Relaxed point defects in MgBeSe2 (Pna21)

Each is one defect in a periodic cell, named by the atoms that it adds and removes. Nearby atoms may have rearranged, and its site needn't be the most stable one. Unless it was free, the lattice is the bulk crystal's, which may come from another functional.

Se in place of one Be atom (Be39Mg40Se81, charge +2), relaxed in r2SCAN+rVV10:
160
Lattice="0 15.8456 0 6.7073 7.9228 -12.7616 -13.4145 7.9228 -6.3808" pbc="T T T"
Se -2.955 18.985 -16.899
Se -6.322 24.596 -16.904
Se -2.983 26.9 -16.901
Se -2.655 14.665 -16.585
Se -6.315 16.695 -16.597
Se -6.002 20.977 -16.6
Se -2.662 22.601 -16.604
Se -6.015 28.887 -16.582
Mg -0.575 18.847 -15.966
Mg -3.956 24.726 -15.969
Mg -7.318 26.746 -15.961
Mg -0.613 26.766 -15.974
Be -3.845 12.863 -15.921
Be -7.264 14.742 -15.881
Be -0.481 14.843 -15.939
Mg -3.802 16.821 -15.885
Mg -7.39 18.979 -15.889
Be -3.838 20.813 -15.934
Be -7.207 22.786 -15.948
Be -0.506 22.772 -15.948
Se -3.735 12.713 -13.695
Se 2.953 12.736 -13.715
Se -7.098 15.012 -13.677
Se -0.382 15.015 -13.701
Se -3.735 20.629 -13.705
Se 2.948 20.614 -13.719
Se -7.076 22.935 -13.714
Se -0.393 22.929 -13.706
Se -0.706 10.722 -13.417
Se -4.044 16.999 -13.367
Se 2.647 17.007 -13.416
Se -7.404 18.648 -13.374
Se -0.705 18.633 -13.414
Se -4.05 24.929 -13.416
Se 2.618 24.935 -13.436
Se -7.396 26.564 -13.411
Be -2.861 10.88 -12.757
Mg -6.095 12.831 -12.768
Mg 0.571 12.845 -12.767
Mg -9.478 14.876 -12.764
Mg -2.741 14.87 -12.751
Mg 3.942 14.902 -12.764
Be 0.495 16.842 -12.752
Be 3.832 18.797 -12.75
Mg -6.092 20.777 -12.764
Mg 0.573 20.754 -12.778
Mg -9.442 22.789 -12.81
Mg -2.761 22.805 -12.781
Be -6.202 24.761 -12.763
Be 0.455 24.761 -12.762
Be -9.549 26.744 -12.77
Be 3.677 10.897 -12.719
Be -6.207 16.846 -12.736
Be -9.575 18.807 -12.746
Be -2.85 18.815 -12.741
Mg 3.765 22.786 -12.715
Se 0.373 8.749 -10.525
Se 3.702 11.035 -10.508
Se -9.651 11.087 -10.526
Se -2.974 11.054 -10.519
Se -6.325 16.675 -10.509
Se 0.389 16.677 -10.511
Se -9.68 18.968 -10.512
Se -2.953 18.975 -10.508
Se 3.734 18.975 -10.512
Se -6.319 24.588 -10.522
Se -9.336 22.566 -10.25
Se 4.033 6.771 -10.193
Se 0.687 13.045 -10.213
Se -6.002 13.056 -10.221
Se -9.36 14.693 -10.212
Se -2.649 14.684 -10.201
Se 4.048 14.677 -10.212
Se -5.995 20.955 -10.216
Se 0.69 20.965 -10.223
Se -2.654 22.605 -10.226
Mg -10.594 24.714 -9.782
Mg -3.949 8.881 -9.597
Mg 2.71 8.88 -9.55
Mg -7.278 10.925 -9.612
Mg -0.613 10.916 -9.593
Be -10.546 12.898 -9.581
Be -3.843 12.879 -9.571
Be 2.835 12.888 -9.566
Be -7.199 14.848 -9.567
Be -0.491 14.858 -9.563
Mg -10.672 16.806 -9.589
Mg -3.951 16.811 -9.596
Mg 2.749 16.806 -9.578
Mg -7.309 18.843 -9.587
Mg -0.593 18.839 -9.573
Be -10.553 20.794 -9.591
Be -3.835 20.802 -9.576
Be 2.837 20.788 -9.567
Be -7.177 22.757 -9.584
Be -0.504 22.771 -9.573
Se 2.974 4.789 -7.335
Se -0.382 7.1 -7.333
Se -10.445 12.711 -7.329
Se -3.725 12.706 -7.333
Se 2.972 12.703 -7.332
Se -7.092 15.019 -7.329
Se -0.376 15.02 -7.317
Se -10.454 20.623 -7.342
Se -3.714 20.636 -7.337
Se -7.03 22.929 -7.34
Se -10.409 9.064 -7.152
Se -4.038 9.086 -7.036
Se 2.659 9.081 -7.011
Se -7.354 10.732 -7.045
Se -0.699 10.716 -7.037
Se -10.764 17.001 -7.03
Se -4.056 17.008 -7.038
Se 2.673 17.006 -7.008
Se -7.406 18.647 -7.028
Se -0.687 18.644 -7.003
Mg 0.607 4.941 -6.423
Mg -2.747 6.962 -6.408
Se -12.872 8.929 -6.398
Be -6.179 8.913 -6.371
Be 0.491 8.921 -6.383
Be -2.853 10.884 -6.381
Mg 0.597 12.835 -6.432
Mg -6.078 12.874 -6.405
Mg -12.773 12.969 -6.376
Mg -9.45 14.893 -6.399
Mg -2.759 14.884 -6.443
Be -12.92 16.845 -6.382
Be -6.214 16.843 -6.383
Be 0.507 16.841 -6.389
Be -9.56 18.792 -6.38
Be -2.865 18.805 -6.397
Mg -6.068 20.747 -6.404
Mg -9.332 22.664 -6.36
Be -9.449 10.997 -6.348
Mg -12.772 20.639 -6.342
Se -3.013 18.973 -4.151
Se -6.329 8.746 -4.135
Se 0.381 8.748 -4.144
Se -2.979 11.05 -4.139
Se -6.347 16.674 -4.141
Se 0.392 16.667 -4.113
Se 0.714 5.149 -3.857
Se 0.698 13.028 -3.862
Se -2.683 14.675 -3.871
Se -6.018 5.12 -3.842
Se -2.663 6.756 -3.847
Se -6.02 13.052 -3.849
Mg -0.617 3.04 -3.393
Be -0.525 14.809 -3.342
Be -3.864 4.966 -3.21
Be -0.509 6.936 -3.205
Mg -3.958 8.879 -3.214
Mg -0.614 10.904 -3.228
Be -3.869 12.865 -3.206
Mg -3.982 16.801 -3.241
Se -0.412 7.12 -0.961
Se -0.559 14.802 -1.016
Se -0.878 3.04 -0.758
Se -0.723 10.703 -0.667
